Relaxed point defects in Zn2SnGeN4 (Pmn21)

Each is one defect in a periodic cell, named by the atoms that it adds and removes. Nearby atoms may have rearranged, and its site needn't be the most stable one. Unless it was free, the lattice is the bulk crystal's, which may come from another functional.

Al in place of one Zn atom (AlGe8N32Sn8Zn15, charge +1), relaxed in r2SCAN:
64
Lattice="6.487 5.7021 -5.3347 6.487 -5.7021 -5.3347 -6.487 5.7021 -5.3347" pbc="T T T"
N 6.486 3.855 -14.127
N 4.761 6.677 -13.967
Zn 4.849 4.755 -13.344
N 9.742 1.868 -11.459
N 3.229 7.579 -11.461
N 3.152 1.807 -11.422
N 6.472 2.054 -11.271
N 1.527 4.725 -11.3
N 4.954 4.723 -11.304
Zn 4.883 0.942 -10.668
Zn 8.103 0.95 -10.676
Zn 11.345 0.942 -10.67
Al 1.618 0.963 -10.687
Ge 0.019 3.823 -10.652
Sn 3.245 3.768 -10.666
Ge 6.487 3.837 -10.666
Zn 1.61 6.653 -10.666
Zn 4.858 6.651 -10.676
Ge -0.012 9.554 -10.658
N 6.487 -1.866 -8.787
N 1.719 0.997 -8.765
N 0.006 3.84 -8.787
N 6.488 3.852 -8.792
N 9.728 -2.066 -8.59
N 3.24 -2.042 -8.605
N 4.77 0.969 -8.633
N 8.206 0.971 -8.635
N 3.243 3.653 -8.601
N -1.726 6.677 -8.625
N 1.717 6.677 -8.627
N 4.761 6.677 -8.63
Zn 4.86 -0.951 -8.003
Zn 1.628 -0.941 -8.018
Zn 8.117 -0.946 -8.009
Sn -0.011 1.943 -8.002
Ge 3.252 1.872 -8.015
Sn 6.491 1.946 -8.008
Ge 9.723 1.875 -7.999
Zn -1.627 4.754 -8.007
Zn 1.632 4.76 -7.992
Zn 4.854 4.756 -8.003
Ge 3.239 7.578 -7.997
Sn -0.002 7.65 -8.007
N 3.234 1.837 -6.146
N 1.521 -0.969 -5.984
N 4.985 -0.999 -5.963
N -1.517 4.731 -5.968
N 1.527 4.725 -5.955
N 4.952 4.729 -5.964
N 6.585 -3.716 -5.904
N 0.003 2.039 -5.939
N 6.5 2.079 -5.937
N -4.965 4.846 -5.913
Sn 3.241 -1.933 -5.332
Zn 1.612 0.938 -5.333
Zn 4.882 0.943 -5.344
Sn 3.24 3.743 -5.334
Sn -3.233 3.771 -5.334
Ge 0.004 3.828 -5.329
N 3.238 -2.042 -3.26
N 1.715 0.964 -3.295
Zn 1.627 -0.949 -2.669
Sn -0.006 1.934 -2.681
Ge 3.233 1.857 -2.661

Al in place of one Zn atom (AlGe8N32Sn8Zn15, charge +1), relaxed in HSE06:
64
Lattice="6.487 5.7021 -5.3347 6.487 -5.7021 -5.3347 -6.487 5.7021 -5.3347" pbc="T T T"
N 6.486 3.848 -14.13
N 4.767 6.689 -13.957
Zn 4.849 4.756 -13.342
N 9.743 1.874 -11.467
N 3.231 7.592 -11.468
N 3.145 1.813 -11.431
N 6.471 2.062 -11.279
N 1.532 4.712 -11.291
N 4.948 4.705 -11.29
Zn 4.882 0.94 -10.672
Zn 8.103 0.947 -10.678
Zn 11.344 0.938 -10.669
Al 1.612 0.969 -10.689
Ge 0.019 3.824 -10.651
Sn 3.241 3.757 -10.66
Ge 6.488 3.833 -10.664
Zn 1.613 6.653 -10.67
Zn 4.86 6.65 -10.677
Ge -0.009 9.556 -10.653
N 6.487 -1.879 -8.795
N 1.715 1.011 -8.763
N 0.005 3.832 -8.794
N 6.489 3.843 -8.796
N 9.728 -2.076 -8.596
N 3.239 -2.05 -8.611
N 4.777 0.98 -8.626
N 8.199 0.986 -8.625
N 3.244 3.645 -8.609
N -1.717 6.69 -8.616
N 1.711 6.691 -8.62
N 4.766 6.691 -8.62
Zn 4.863 -0.951 -8.005
Zn 1.629 -0.941 -8.015
Zn 8.115 -0.945 -8.011
Ge 3.254 1.874 -8.022
Ge 9.723 1.875 -8.001
Sn -0.011 1.95 -8.007
Sn 6.489 1.953 -8.007
Zn -1.626 4.756 -8.007
Zn 1.631 4.762 -7.995
Zn 4.855 4.758 -8.003
Ge 3.237 7.58 -7.999
Sn 0 7.659 -8.004
N 3.235 1.847 -6.159
N 1.527 -0.982 -5.971
N 4.977 -1.013 -5.954
N 0.004 2.048 -5.953
N -1.522 4.715 -5.956
N 4.948 4.714 -5.952
N 6.585 -3.704 -5.913
N 6.503 2.093 -5.946
N 1.534 4.709 -5.947
N -4.958 4.842 -5.901
Sn 3.24 -1.945 -5.33
Zn 1.614 0.939 -5.338
Zn 4.882 0.944 -5.347
Sn 3.239 3.731 -5.331
Sn -3.236 3.766 -5.33
Ge 0.005 3.824 -5.33
N 3.237 -2.051 -3.267
N 1.708 0.978 -3.288
Zn 1.627 -0.945 -2.674
Sn -0.005 1.938 -2.678
Ge 3.233 1.855 -2.667

Al in place of one Zn atom (AlGe8N32Sn8Zn15, atomic moments summing to 0.6 μB), relaxed in HSE06:
64
Lattice="6.487 5.7021 -5.3347 6.487 -5.7021 -5.3347 -6.487 5.7021 -5.3347" pbc="T T T"
N 6.485 3.84 -14.136
N 4.759 6.682 -13.963
Zn 4.847 4.75 -13.346
N 9.741 1.872 -11.468
N 3.23 7.59 -11.468
N 3.145 1.807 -11.432
N 6.471 2.058 -11.283
N 1.525 4.713 -11.296
N 4.953 4.706 -11.299
Zn 4.88 0.937 -10.674
Zn 8.103 0.943 -10.679
Zn 11.343 0.936 -10.672
Al 1.614 0.963 -10.691
Ge 0.019 3.818 -10.654
Sn 3.24 3.76 -10.669
Ge 6.485 3.83 -10.668
Zn 4.859 6.647 -10.68
Zn 1.612 6.651 -10.672
N 6.487 -1.883 -8.798
N 1.721 0.999 -8.769
N 0.004 3.824 -8.797
N 6.488 3.836 -8.801
N 3.239 -2.058 -8.616
N 9.726 -2.083 -8.602
N 4.771 0.974 -8.632
N 8.204 0.978 -8.63
N 3.242 3.638 -8.614
N -1.727 6.683 -8.622
N 1.715 6.684 -8.624
N 4.761 6.683 -8.626
Zn 4.862 -0.956 -8.008
Zn 8.114 -0.951 -8.011
Zn 1.628 -0.948 -8.02
Sn -0.011 1.935 -8.009
Ge 3.252 1.867 -8.023
Sn 6.489 1.941 -8.01
Ge 9.722 1.871 -8.001
Zn -1.627 4.749 -8.011
Zn 1.629 4.755 -7.999
Zn 4.854 4.751 -8.008
Sn -0.003 7.646 -8.009
Ge 3.237 7.574 -8
N 3.234 1.843 -6.161
N 1.52 -0.985 -5.979
N 4.984 -1.014 -5.961
N 0.003 2.046 -5.954
N -1.516 4.716 -5.965
N 1.526 4.71 -5.954
N 4.951 4.716 -5.961
N 6.586 -3.711 -5.913
N 6.5 2.09 -5.948
N -4.97 4.844 -5.911
Sn 3.241 -1.939 -5.337
Zn 1.612 0.934 -5.343
Zn 4.881 0.94 -5.35
Sn 3.238 3.738 -5.338
Sn -3.237 3.775 -5.337
Ge 0.004 3.822 -5.333
Ge 6.475 3.853 -5.325
N 3.236 -2.057 -3.273
N 1.713 0.97 -3.296
Zn 1.625 -0.951 -2.675
Sn -0.005 1.927 -2.681
Ge 3.23 1.85 -2.666

Ta in place of one Ge atom (Ge7N32Sn8TaZn16, charge +1), loosely relaxed in r2SCAN:
64
Lattice="6.487 5.7021 -5.3347 6.487 -5.7021 -5.3347 -6.487 5.7021 -5.3347" pbc="T T T"
N 6.488 3.839 -14.137
N 4.774 6.68 -13.967
Zn 4.865 4.751 -13.356
Ge 3.248 7.578 -13.334
N 3.242 1.859 -11.459
N 9.734 1.858 -11.46
N 3.259 7.574 -11.466
N 6.488 2.056 -11.271
N 4.987 4.745 -11.318
N 1.619 4.76 -11.315
Zn 1.646 0.915 -10.665
Zn 11.332 0.916 -10.666
Zn 4.88 0.953 -10.67
Zn 8.095 0.953 -10.671
Sn 3.314 3.755 -10.67
Ge 6.488 3.836 -10.667
Zn 4.858 6.646 -10.664
Zn 1.645 6.694 -10.669
Ge 0.001 9.526 -10.669
N 6.489 -1.858 -8.765
N 6.488 3.846 -8.796
N 0.002 3.815 -8.742
N 3.238 -2.056 -8.605
N 9.74 -2.055 -8.605
N 1.715 0.977 -8.632
N 4.765 0.984 -8.634
N 8.212 0.984 -8.635
N 3.237 3.657 -8.606
N -1.716 6.671 -8.634
N 1.719 6.671 -8.634
N 4.752 6.659 -8.631
Zn 1.624 -0.952 -8.02
Zn 4.83 -0.934 -8.046
Zn 8.148 -0.933 -8.045
Ge 3.241 1.875 -7.999
Sn 6.488 1.946 -8.008
Zn 4.859 4.744 -7.998
Zn -1.655 4.77 -7.976
Zn 1.656 4.769 -7.976
Ge -3.238 7.571 -7.996
Sn 0.001 7.648 -8.003
Ge 3.241 7.571 -7.996
Sn 0.001 1.899 -7.94
N 3.231 1.872 -6.131
N 6.488 -3.695 -5.974
N 1.501 -0.958 -5.983
N 4.871 -0.943 -5.98
N -4.962 4.719 -5.966
N -1.519 4.735 -5.951
N 1.52 4.734 -5.951
N 4.964 4.719 -5.966
N 6.488 2.036 -5.936
N 0.001 2.05 -5.885
Sn 3.176 -1.948 -5.336
Ta 6.489 -1.848 -5.348
Zn 1.632 0.943 -5.329
Zn 4.845 0.991 -5.334
Sn -3.239 3.764 -5.336
Ge 0.001 3.843 -5.313
Sn 3.242 3.764 -5.336
N 3.252 -2.045 -3.272
N 1.737 0.957 -3.296
Zn 1.629 -0.957 -2.663
Sn 0.001 1.904 -2.728

Ta in place of one Ge atom (Ge7N32Sn8TaZn16, charge -1), loosely relaxed in r2SCAN:
64
Lattice="6.487 5.7021 -5.3347 6.487 -5.7021 -5.3347 -6.487 5.7021 -5.3347" pbc="T T T"
N 6.497 3.866 -14.083
N 4.832 6.684 -13.956
Zn 4.865 4.746 -13.267
Ge 3.296 7.567 -13.326
N 9.754 1.834 -11.473
N 3.269 7.558 -11.452
N 3.325 1.785 -11.436
N 6.515 2.013 -11.273
N 4.94 4.66 -11.244
Zn 1.683 0.949 -10.67
Zn 8.123 0.919 -10.714
Zn 11.387 0.984 -10.667
Zn 4.875 6.582 -10.685
Zn 4.921 0.929 -10.627
Sn 3.099 3.764 -10.619
Ge 6.443 3.775 -10.612
Zn 1.625 6.732 -10.641
Ge -0.003 9.6 -10.618
N 6.487 -1.912 -8.826
N 0.056 3.903 -8.775
N 8.306 1.012 -8.731
N 6.528 3.732 -8.741
N 3.245 -2.069 -8.602
N 9.75 -2.074 -8.593
N 4.819 0.922 -8.586
N 1.765 0.97 -8.622
N 4.785 6.629 -8.64
N -1.682 6.671 -8.627
N 1.748 6.663 -8.627
N 3.342 3.603 -8.48
Zn 8.162 -0.933 -8.121
Zn 4.866 -0.986 -7.983
Zn 1.638 -0.948 -7.969
Sn 0.059 1.963 -8.006
Zn 1.728 4.735 -7.986
Zn 4.926 4.7 -7.979
Zn -1.607 4.77 -7.982
Ge -3.206 7.544 -7.954
Sn 0.025 7.649 -8.003
Ge 3.28 7.555 -8.003
Ge 3.309 1.84 -7.949
Sn 6.572 1.798 -7.887
N 7.344 -0.345 -6.449
N 3.253 1.81 -6.08
N 6.537 -3.644 -6.023
N -1.5 4.708 -5.958
N 1.545 4.692 -5.953
N 1.456 -1.006 -5.939
N 4.763 -1.022 -5.921
N 0.015 2.012 -5.939
N 6.446 2.149 -5.855
N -4.946 4.739 -5.938
N 4.971 4.786 -5.925
Ta 6.553 -1.728 -5.442
Sn 3.124 -2.003 -5.279
Zn 1.633 0.9 -5.33
Zn 4.883 0.93 -5.317
Sn 3.28 3.735 -5.342
Sn -3.225 3.763 -5.332
Ge 0.012 3.795 -5.348
N 1.772 0.926 -3.297
N 3.28 -2.049 -3.217
Sn 0.036 1.88 -2.743
Zn 1.625 -0.986 -2.639

Ta in place of one Ge atom (Ge7N32Sn8TaZn16, charge +1), relaxed in HSE06:
64
Lattice="6.487 5.7021 -5.3347 6.487 -5.7021 -5.3347 -6.487 5.7021 -5.3347" pbc="T T T"
N 6.488 3.831 -14.14
N 4.778 6.693 -13.958
Zn 4.866 4.753 -13.352
Ge 3.248 7.579 -13.334
N 3.241 1.868 -11.466
N 9.735 1.868 -11.466
N 3.256 7.581 -11.472
N 6.488 2.06 -11.28
N 1.615 4.744 -11.302
N 4.984 4.729 -11.303
Zn 1.643 0.918 -10.668
Zn 4.879 0.949 -10.672
Zn 8.098 0.949 -10.672
Zn 11.334 0.918 -10.668
Sn 3.312 3.747 -10.669
Ge 6.488 3.829 -10.666
Zn 4.859 6.645 -10.668
Zn 1.641 6.695 -10.669
Ge 0.001 9.526 -10.667
N 6.488 -1.866 -8.775
N 0.001 3.807 -8.757
N 6.488 3.835 -8.801
N 3.235 -2.063 -8.615
N 9.741 -2.063 -8.615
N 1.711 0.991 -8.624
N 4.769 0.994 -8.624
N 8.208 0.994 -8.624
N 3.24 3.647 -8.616
N -1.712 6.683 -8.623
N 1.714 6.683 -8.623
N 4.757 6.674 -8.624
Zn 1.623 -0.949 -8.017
Zn 4.828 -0.935 -8.049
Zn 8.148 -0.935 -8.048
Ge 3.242 1.877 -7.999
Sn 6.488 1.951 -8.007
Zn 4.862 4.748 -8
Zn -1.658 4.769 -7.976
Zn 1.66 4.768 -7.976
Ge -3.238 7.575 -7.996
Ge 3.241 7.575 -7.996
Sn 0.001 7.654 -8.002
Sn 0.001 1.906 -7.944
N 3.233 1.879 -6.138
N 6.488 -3.674 -5.986
N 1.506 -0.974 -5.969
N 4.874 -0.958 -5.967
N -4.958 4.709 -5.956
N 4.96 4.71 -5.957
N 6.488 2.05 -5.947
N 0.001 2.058 -5.9
N -1.524 4.719 -5.942
N 1.526 4.719 -5.942
Sn 3.178 -1.955 -5.334
Ta 6.488 -1.849 -5.349
Zn 1.631 0.942 -5.334
Zn 4.848 0.993 -5.334
Sn -3.242 3.756 -5.336
Ge 0.001 3.838 -5.317
Sn 3.244 3.757 -5.336
N 3.249 -2.055 -3.282
N 1.732 0.972 -3.289
Zn 1.627 -0.954 -2.665
Sn 0.001 1.914 -2.731

Ta in place of one Ge atom (Ge7N32Sn8TaZn16, atomic moments summing to 0.6 μB), loosely relaxed in HSE06:
64
Lattice="6.487 5.7021 -5.3347 6.487 -5.7021 -5.3347 -6.487 5.7021 -5.3347" pbc="T T T"
N 6.488 3.832 -14.138
N 4.775 6.69 -13.962
Zn 4.866 4.753 -13.351
Ge 3.248 7.577 -13.337
N 3.244 1.867 -11.467
N 9.733 1.866 -11.468
N 3.257 7.587 -11.475
N 6.488 2.066 -11.279
N 4.987 4.731 -11.307
N 1.618 4.751 -11.305
Zn 1.643 0.92 -10.669
Zn 4.88 0.949 -10.672
Zn 8.097 0.949 -10.672
Zn 11.334 0.92 -10.669
Sn 3.314 3.749 -10.667
Ge 6.488 3.833 -10.662
Zn 4.859 6.647 -10.668
Zn 1.64 6.7 -10.67
Ge 0.001 9.528 -10.664
N 6.489 -1.865 -8.77
N 6.488 3.833 -8.8
N 0.001 3.818 -8.742
N 3.234 -2.067 -8.61
N 9.742 -2.066 -8.61
N 1.714 0.987 -8.627
N 4.763 0.989 -8.628
N 8.214 0.989 -8.628
N 3.242 3.645 -8.613
N -1.713 6.679 -8.629
N 1.716 6.679 -8.629
N 4.745 6.666 -8.631
Zn 1.623 -0.95 -8.016
Zn 4.829 -0.938 -8.047
Zn 8.148 -0.938 -8.047
Ge 3.241 1.874 -8.002
Sn 6.488 1.94 -8.01
Zn 4.862 4.747 -7.999
Zn -1.662 4.77 -7.973
Zn 1.663 4.77 -7.973
Ge -3.236 7.567 -7.998
Sn 0.001 7.645 -8.004
Ge 3.238 7.567 -7.998
Sn 0.001 1.903 -7.944
N 3.232 1.884 -6.14
N 6.488 -3.669 -5.981
N 1.502 -0.972 -5.972
N 4.871 -0.951 -5.971
N -4.963 4.712 -5.959
N 4.965 4.712 -5.959
N 0.001 2.061 -5.898
N 6.488 2.055 -5.949
N -1.521 4.72 -5.942
N 1.523 4.72 -5.942
Sn 3.176 -1.953 -5.332
Ta 6.488 -1.841 -5.337
Zn 1.63 0.945 -5.333
Zn 4.849 0.998 -5.335
Sn -3.242 3.764 -5.331
Ge 0.001 3.839 -5.31
Sn 3.245 3.764 -5.331
N 3.248 -2.056 -3.279
N 1.745 0.964 -3.296
Zn 1.627 -0.955 -2.664
Sn 0.001 1.897 -2.737

Ta in place of one Ge atom (Ge7N32Sn8TaZn16, charge -1), relaxed in HSE06:
64
Lattice="6.487 5.7021 -5.3347 6.487 -5.7021 -5.3347 -6.487 5.7021 -5.3347" pbc="T T T"
N 6.5 3.856 -14.089
N 4.835 6.698 -13.946
Zn 4.865 4.746 -13.271
Ge 3.294 7.569 -13.326
N 9.75 1.84 -11.477
N 3.269 7.567 -11.459
N 3.325 1.792 -11.444
N 6.515 2.023 -11.282
N 4.94 4.652 -11.236
Zn 8.119 0.918 -10.711
Zn 1.682 0.953 -10.675
Zn 11.384 0.98 -10.669
Zn 4.873 6.582 -10.684
Zn 4.92 0.926 -10.632
Sn 3.109 3.753 -10.613
Ge 6.447 3.775 -10.614
Zn 1.626 6.726 -10.645
Ge 0 9.592 -10.618
N 6.484 -1.923 -8.838
N 0.059 3.897 -8.776
N 8.296 1.024 -8.716
N 6.529 3.73 -8.748
N 3.251 -2.078 -8.613
N 9.748 -2.08 -8.604
N 4.823 0.931 -8.576
N 1.762 0.983 -8.612
N 4.789 6.642 -8.627
N -1.678 6.687 -8.619
N 1.745 6.676 -8.617
N 3.346 3.595 -8.481
Zn 8.152 -0.935 -8.127
Zn 4.872 -0.986 -7.982
Zn 1.643 -0.948 -7.972
Sn 0.058 1.97 -8.007
Zn 1.733 4.737 -7.985
Zn 4.927 4.701 -7.975
Zn -1.613 4.771 -7.99
Ge -3.206 7.551 -7.956
Ge 3.279 7.559 -8.001
Sn 0.025 7.654 -8
Ge 3.309 1.842 -7.948
Sn 6.569 1.814 -7.894
N 7.332 -0.364 -6.44
N 3.254 1.822 -6.084
N 6.534 -3.63 -6.036
N 0.015 2.02 -5.953
N -1.505 4.694 -5.954
N 1.465 -1.018 -5.93
N 4.759 -1.039 -5.906
N 6.45 2.152 -5.871
N -4.94 4.728 -5.926
N 1.551 4.68 -5.94
N 4.969 4.769 -5.91
Ta 6.549 -1.733 -5.439
Ge 0.012 3.791 -5.352
Sn 3.124 -2.011 -5.279
Zn 1.632 0.903 -5.331
Zn 4.884 0.931 -5.32
Sn 3.28 3.729 -5.341
Sn -3.223 3.755 -5.332
N 1.766 0.939 -3.286
N 3.277 -2.06 -3.23
Sn 0.036 1.89 -2.743
Zn 1.628 -0.986 -2.639

Nb in place of one Sn atom (Ge8N32NbSn7Zn16, charge +1), loosely relaxed in r2SCAN:
64
Lattice="6.487 5.7021 -5.3347 6.487 -5.7021 -5.3347 -6.487 5.7021 -5.3347" pbc="T T T"
N 6.49 3.838 -14.133
N 4.805 6.717 -13.936
Zn 4.874 4.742 -13.339
N 3.242 1.855 -11.46
N 9.736 1.855 -11.46
N 3.241 7.564 -11.457
N 6.489 2.051 -11.267
N 1.525 4.729 -11.285
N 4.968 4.732 -11.305
Zn 1.617 0.944 -10.682
Zn 11.362 0.945 -10.684
Zn 4.875 0.953 -10.671
Zn 8.103 0.954 -10.671
Sn 3.251 3.758 -10.675
Ge 6.489 3.831 -10.664
Zn 4.862 6.644 -10.692
Zn 1.61 6.653 -10.668
Ge 0.002 9.534 -10.669
N 6.489 -1.869 -8.8
N 0.002 3.753 -8.782
N 6.49 3.843 -8.793
N 4.774 6.685 -8.654
N 3.236 -2.047 -8.594
N 9.743 -2.046 -8.594
N 1.687 1.012 -8.603
N 4.765 0.965 -8.629
N 8.212 0.965 -8.63
N 3.248 3.654 -8.605
N -1.716 6.66 -8.627
N 1.719 6.659 -8.628
Zn 1.618 -0.961 -8.004
Zn 4.857 -0.953 -8
Zn 8.12 -0.953 -8
Nb 0.006 1.929 -8.028
Ge 3.263 1.881 -7.988
Sn 6.489 1.941 -8.006
Ge 9.713 1.881 -7.988
Zn 1.65 4.75 -7.991
Zn -1.648 4.751 -7.991
Zn 4.866 4.762 -8.009
Ge -3.242 7.568 -7.999
Sn 0.003 7.64 -8.001
Ge 3.244 7.567 -7.999
N 3.249 1.863 -6.122
N 0 2.089 -6.058
N 1.523 -0.97 -5.971
N 4.966 -0.971 -5.951
N -4.962 4.733 -5.964
N -1.527 4.732 -5.962
N 1.531 4.732 -5.962
N 4.965 4.734 -5.964
N 6.49 -3.656 -5.931
N 6.489 2.052 -5.938
Ge 6.489 -1.872 -5.352
Zn 1.628 0.943 -5.359
Sn 3.241 -1.943 -5.342
Zn 4.88 0.952 -5.332
Sn -3.248 3.764 -5.327
Sn 3.251 3.765 -5.327
Ge 0.002 3.864 -5.331
N 3.245 -2.049 -3.271
N 1.717 0.982 -3.321
Zn 1.627 -0.941 -2.674
Sn 0.003 1.937 -2.668

Nb in place of one Sn atom (Ge8N32NbSn7Zn16, atomic moments summing to 0.9 μB), loosely relaxed in r2SCAN:
64
Lattice="6.487 5.7021 -5.3347 6.487 -5.7021 -5.3347 -6.487 5.7021 -5.3347" pbc="T T T"
N 6.49 3.845 -14.127
N 4.753 6.702 -13.945
Zn 4.867 4.763 -13.345
N 3.246 1.856 -11.458
N 9.732 1.855 -11.458
N 3.233 7.567 -11.452
N 6.489 2.052 -11.268
N 1.532 4.733 -11.304
N 4.967 4.729 -11.307
Zn 4.879 0.946 -10.669
Zn 8.098 0.946 -10.67
Zn 1.616 0.95 -10.664
Zn 11.362 0.95 -10.663
Sn 3.248 3.763 -10.674
Ge 6.489 3.835 -10.665
Zn 1.611 6.65 -10.665
Zn 4.87 6.647 -10.694
Ge 0.002 9.541 -10.663
N 6.49 -1.867 -8.801
N 0.002 3.776 -8.799
N 6.49 3.85 -8.793
N 3.235 -2.051 -8.599
N 9.745 -2.05 -8.598
N 1.739 1 -8.611
N 4.781 0.974 -8.631
N 8.197 0.974 -8.631
N 3.254 3.665 -8.603
N -1.714 6.661 -8.625
N 1.718 6.661 -8.625
N 4.771 6.686 -8.646
Zn 1.627 -0.94 -8.011
Zn 4.86 -0.95 -8.011
Zn 8.118 -0.949 -8.01
Nb 0.003 1.892 -8.045
Ge 3.272 1.884 -7.989
Sn 6.489 1.947 -7.999
Ge 9.707 1.883 -7.99
Zn -1.621 4.737 -8
Zn 1.624 4.736 -8.001
Zn 4.865 4.768 -8.005
Ge -3.24 7.568 -7.997
Sn 0.002 7.643 -8
Ge 3.243 7.568 -7.996
N 3.258 1.865 -6.117
N 1.524 -0.974 -5.972
N 4.959 -0.969 -5.97
N 0.001 2.042 -6.008
N -4.962 4.738 -5.961
N -1.521 4.726 -5.964
N 1.525 4.726 -5.965
N 4.966 4.738 -5.961
N 6.489 -3.656 -5.93
N 6.489 2.057 -5.929
Zn 1.62 0.945 -5.359
Sn 3.242 -1.94 -5.34
Ge 6.489 -1.863 -5.344
Zn 4.879 0.947 -5.331
Sn -3.244 3.766 -5.333
Ge 0.002 3.818 -5.345
Sn 3.248 3.766 -5.333
N 3.238 -2.037 -3.269
N 1.719 0.983 -3.312
Zn 1.629 -0.935 -2.67
Sn 0.002 1.941 -2.668

Nb in place of one Sn atom (Ge8N32NbSn7Zn16, charge +1), loosely relaxed in HSE06:
64
Lattice="6.487 5.7021 -5.3347 6.487 -5.7021 -5.3347 -6.487 5.7021 -5.3347" pbc="T T T"
N 6.489 3.835 -14.136
N 4.824 6.742 -13.922
Zn 4.872 4.747 -13.338
N 3.241 1.865 -11.469
N 9.736 1.865 -11.47
N 3.246 7.572 -11.465
N 6.489 2.061 -11.277
N 1.53 4.713 -11.278
N 4.964 4.72 -11.294
Zn 1.617 0.947 -10.684
Zn 11.361 0.946 -10.686
Zn 4.874 0.951 -10.676
Zn 8.104 0.951 -10.676
Sn 3.251 3.752 -10.674
Ge 6.489 3.829 -10.66
Zn 4.863 6.643 -10.689
Zn 1.612 6.651 -10.673
Ge 0.002 9.532 -10.668
N 6.49 -1.878 -8.81
N 0.002 3.725 -8.782
N 6.489 3.837 -8.797
N 3.233 -2.054 -8.603
N 9.744 -2.055 -8.603
N 1.667 1.043 -8.585
N 4.773 0.979 -8.623
N 8.206 0.98 -8.623
N 3.247 3.643 -8.615
N -1.708 6.671 -8.622
N 1.712 6.672 -8.621
N 4.779 6.696 -8.642
Zn 1.619 -0.953 -8.003
Zn 4.859 -0.952 -8.004
Zn 8.12 -0.951 -8.004
Nb -0.003 1.94 -8.023
Ge 3.267 1.883 -7.99
Sn 6.489 1.95 -8.002
Ge 9.713 1.883 -7.99
Zn -1.65 4.75 -7.994
Zn 1.652 4.751 -7.995
Zn 4.864 4.761 -8.007
Ge -3.237 7.569 -8.002
Sn 0.001 7.647 -8
Ge 3.243 7.57 -8.003
N 3.245 1.869 -6.13
N 0.003 2.097 -6.085
N 1.527 -0.982 -5.96
N -1.53 4.716 -5.955
N 1.535 4.716 -5.955
N 6.489 -3.647 -5.943
N 4.961 -0.99 -5.943
N 6.489 2.061 -5.945
N -4.955 4.722 -5.948
N 4.959 4.721 -5.949
Zn 1.629 0.94 -5.353
Sn 3.239 -1.951 -5.338
Ge 6.49 -1.876 -5.35
Zn 4.879 0.947 -5.338
Sn -3.245 3.755 -5.327
Sn 3.25 3.754 -5.327
Ge 0.002 3.858 -5.335
N 3.243 -2.058 -3.28
N 1.712 0.995 -3.306
Zn 1.626 -0.94 -2.671
Sn 0.001 1.944 -2.671

Nb in place of one Sn atom (Ge8N32NbSn7Zn16, atomic moments summing to 0.9 μB), relaxed in HSE06:
64
Lattice="6.487 5.7021 -5.3347 6.487 -5.7021 -5.3347 -6.487 5.7021 -5.3347" pbc="T T T"
N 6.489 3.837 -14.129
N 4.753 6.717 -13.937
Zn 4.863 4.768 -13.344
N 3.245 1.866 -11.468
N 9.733 1.866 -11.468
N 3.234 7.575 -11.462
N 6.489 2.062 -11.279
N 1.533 4.718 -11.295
N 4.959 4.712 -11.293
Zn 1.617 0.949 -10.665
Zn 4.878 0.945 -10.674
Zn 8.1 0.945 -10.674
Zn 11.361 0.949 -10.665
Sn 3.245 3.751 -10.668
Ge 6.489 3.832 -10.663
Zn 1.613 6.648 -10.67
Zn 4.876 6.647 -10.694
Ge 0.002 9.536 -10.659
N 6.489 -1.872 -8.807
N 0.002 3.776 -8.815
N 6.489 3.844 -8.797
N 3.237 -2.057 -8.604
N 9.741 -2.057 -8.604
N 1.739 1.015 -8.603
N 4.79 0.99 -8.623
N 8.189 0.99 -8.623
N 3.255 3.657 -8.609
N -1.71 6.675 -8.619
N 1.714 6.675 -8.619
N 4.775 6.696 -8.636
Zn 1.628 -0.935 -8.009
Zn 4.862 -0.945 -8.013
Zn 8.117 -0.945 -8.013
Nb 0.002 1.903 -8.046
Ge 3.273 1.885 -7.994
Ge 9.706 1.885 -7.994
Sn 6.489 1.959 -7.999
Zn -1.616 4.737 -8.002
Zn 1.62 4.737 -8.002
Zn 4.863 4.769 -8.005
Ge -3.239 7.57 -8.001
Sn 0.002 7.648 -8.002
Ge 3.243 7.57 -8.001
N 3.258 1.873 -6.127
N 1.532 -0.99 -5.958
N 4.957 -0.984 -5.961
N 0.002 2.049 -6.011
N -1.526 4.711 -5.952
N 1.53 4.711 -5.952
N 6.489 -3.648 -5.949
N 6.489 2.065 -5.94
N -4.958 4.721 -5.95
N 4.961 4.722 -5.95
Zn 1.615 0.945 -5.359
Sn 3.246 -1.951 -5.333
Ge 6.489 -1.871 -5.343
Zn 4.878 0.946 -5.335
Sn -3.244 3.756 -5.327
Ge 0.002 3.809 -5.346
Sn 3.247 3.756 -5.327
N 3.236 -2.045 -3.274
N 1.716 0.994 -3.301
Zn 1.628 -0.933 -2.67
Sn 0.002 1.948 -2.675
